Relaxed structures: Pm-3m YZn(111) on P63/mmc Cr2AlC(0001)

1 cell of YZn(111) on 3 of Cr2AlC(0001), with [1-10] along [1-100]; the film is strained by −2.6% and −2.6% in the plane and +2.1% along its normal. The learned potential PET-MAD placed the film on the substrate, for up to three pairs of terminations. DFT then relaxed up to 6 Å on each side of the interface, with the rest of the substrate held and the rest of the film rigid, and the same atoms of each slab alone.

The interface (6 Al, 6 C, 12 Cr, 6 Y and 6 Zn atoms), relaxed in r2SCAN+rVV10:
36
Lattice="0 4.8917 0 -4.2363 -2.4459 0 0 0 38.4" pbc="T T F"
Al -1.417 -0.809 7.345
Al -2.829 1.637 7.345
Al -0.005 1.637 7.345
Cr -2.824 -1.628 9.52
Cr -1.412 0.818 9.52
Cr 0 3.264 9.52
C -2.824 0.004 10.578
C 0 0.004 10.578
C -1.412 2.45 10.578
Cr -4.235 -0.813 11.659
Cr -1.411 -0.813 11.659
Cr -2.823 1.633 11.659
Al -2.828 -1.627 13.737
Al -4.232 0.813 13.737
Al -1.407 0.822 13.737
Cr -4.236 -0.812 15.83
Cr -1.414 -0.811 15.812
Cr -2.826 1.635 15.814
C -4.232 -2.437 16.895
C -2.832 0.007 16.893
C -1.409 2.44 16.895
Cr -1.424 0.797 17.933
Cr -2.798 3.264 17.934
Cr -0.009 3.284 17.933
Zn -2.825 1.639 19.933
Zn -1.411 -0.807 20.061
Y 0 1.639 20.642
Y -2.828 1.629 22.892
Zn -0.004 1.627 23.975
Y -1.418 4.071 24.972
Zn -2.834 1.62 25.981
Y -0.01 1.62 26.986
Zn -1.42 4.068 28.098
Y -2.836 1.619 29.126
Zn -0.011 1.618 30.168
Y -1.427 4.067 31.151

The strained slab of Pm-3m YZn(111) alone (6 Y and 6 Zn atoms), relaxed in r2SCAN+rVV10:
12
Lattice="0 4.8917 0 -4.2363 -2.4459 0 0 0 25.6" pbc="T T F"
Zn -2.835 1.639 7.268
Y -0.015 1.632 7.942
Zn -1.428 -0.815 8.811
Y -2.839 1.634 10.064
Zn -0.018 1.628 11.11
Y -1.427 -0.812 12.14
Zn -2.84 1.633 13.159
Y -0.016 1.633 14.165
Zn -1.426 -0.811 15.277
Y -2.842 1.632 16.305
Zn -0.018 1.632 17.347
Y -1.433 -0.811 18.33

The interface (6 Al, 6 C, 12 Cr, 6 Y and 6 Zn atoms), relaxed in r2SCAN+rVV10:
36
Lattice="0 4.8917 0 -4.2363 -2.4459 0 0 0 38.4" pbc="T T F"
Al -1.417 -0.809 7.437
Al -2.829 1.637 7.437
Al -0.005 1.637 7.437
Cr -2.824 -1.628 9.613
Cr -1.412 0.818 9.613
Cr 0 3.264 9.613
C -2.824 0.004 10.67
C 0 0.004 10.67
C -1.412 2.45 10.67
Cr -4.235 -0.813 11.752
Cr -1.411 -0.813 11.752
Cr -2.823 1.633 11.752
Al -2.823 -1.63 13.834
Al -4.236 0.819 13.834
Al -1.414 0.818 13.833
Cr -1.416 -0.813 15.921
Cr -2.827 1.632 15.925
Cr -0.005 1.634 15.915
C -2.828 0.023 17
C -4.221 2.438 17
C -1.435 2.438 17
Cr -2.837 -1.583 18.038
Cr -1.369 0.802 18.042
Cr -0.038 3.232 18.042
Zn -4.229 -0.809 20.16
Y -2.815 1.637 20.261
Y -1.404 4.079 21.686
Zn -2.819 1.638 23.18
Y -4.23 -0.81 23.816
Zn -1.412 -0.815 24.883
Y -2.825 1.629 26.073
Zn -4.234 -0.816 27.124
Y -1.413 4.074 28.142
Zn -2.825 1.63 29.308
Y 0 1.629 30.31
Zn -1.413 4.075 30.917

The strained slab of Pm-3m YZn(111) alone (6 Y and 6 Zn atoms), relaxed in r2SCAN+rVV10:
12
Lattice="0 4.8917 0 -4.2363 -2.4459 0 0 0 25.6" pbc="T T F"
Y -2.826 1.64 7.281
Zn -0.002 1.64 8.288
Y -1.415 -0.807 9.356
Zn -2.823 1.646 10.356
Y -0.003 1.64 11.464
Zn -1.418 -0.811 12.454
Y -2.83 1.637 13.487
Zn -0.003 1.638 14.538
Y -1.418 -0.809 15.556
Zn -2.83 1.638 16.723
Y -0.005 1.637 17.725
Zn -1.418 -0.809 18.331

The interface (6 Al, 6 C, 12 Cr, 6 Y and 6 Zn atoms), relaxed in r2SCAN+rVV10:
36
Lattice="0 4.8917 0 -4.2363 -2.4459 0 0 0 38.4" pbc="T T F"
Cr -4.234 -0.815 7.276
Cr -2.822 1.631 7.276
Cr -1.41 4.077 7.276
C -4.235 -2.445 8.287
C -2.823 0.001 8.287
C -1.411 2.447 8.287
Cr -4.232 0.817 9.382
Cr -1.408 0.816 9.382
Cr -2.82 3.262 9.382
Al -1.412 -0.815 11.481
Al -2.824 1.631 11.481
Al 0 1.631 11.481
Cr -4.234 0.82 13.558
Cr -1.417 0.815 13.558
Cr -2.822 3.258 13.559
C -2.826 0.003 14.628
C -4.235 2.446 14.627
C -1.414 2.444 14.627
Cr -1.414 -0.814 15.681
Cr -2.825 1.632 15.712
Cr -0.002 1.631 15.676
Al -2.833 -1.627 17.765
Al -4.23 0.806 17.766
Al -1.407 0.823 17.766
Zn -4.234 -0.813 19.791
Y -1.409 -0.811 20.537
Zn -2.824 1.631 21.826
Y -4.236 -0.815 22.834
Zn -1.407 -0.807 23.788
Y -2.827 1.624 24.888
Zn -0.006 1.619 25.878
Y -1.418 4.064 26.884
Zn -2.828 1.62 27.996
Y -0.008 1.617 29.024
Zn -1.419 4.063 30.066
Y -2.835 1.619 31.049
